Relaxed crystal structures

ZnAl2S4 (P-42c), relaxed in r2SCAN:
{"group": "P-42c", "cell": {"a": 5.761, "c": 9.047}, "sites": [["Zn", "2f", 0.5, 0.5, 0], ["Al", "2a", 0, 0, 0.25], ["Al", "2b", 0.5, 0, 0.25], ["S", "8n", 0.2561, 0.2258, 0.1256]]}

ZnAl2S4 (I41/a), relaxed in r2SCAN:
{"group": "I4_1/a", "origin": 1, "cell": {"a": 5.705, "c": 21.991}, "sites": [["Zn", "4a", 0, 0, 0], ["Al", "8e", 0, 0, 0.1345], ["S", "16f", 0.2186, 0.2258, 0.0694]]}
